Relaxed crystal structures

TiS2 (P-3m1), relaxed in r2SCAN+D4:
{"group": "P-3m1", "cell": {"a": 3.414, "c": 5.79}, "sites": [["Ti", "1a", 0, 0, 0], ["S", "2d", "1/3", "2/3", 0.2422]]}

ScSe2 (P-3m1), relaxed in r2SCAN+D4:
{"group": "P-3m1", "cell": {"a": 3.843, "c": 5.787}, "sites": [["Sc", "1a", 0, 0, 0], ["Se", "2d", "1/3", "2/3", 0.2561]]}

VS2 (P-3m1), relaxed in r2SCAN+D4:
{"group": "P-3m1", "cell": {"a": 3.258, "c": 5.787}, "sites": [["V", "1a", 0, 0, 0], ["S", "2d", "1/3", "2/3", 0.2451]]}

VS2 (P-3m1), relaxed in rev-vdW-DF2:
{"group": "P-3m1", "cell": {"a": 3.168, "c": 5.777}, "sites": [["V", "1a", 0, 0, 0], ["S", "2d", "1/3", "2/3", 0.2538]]}
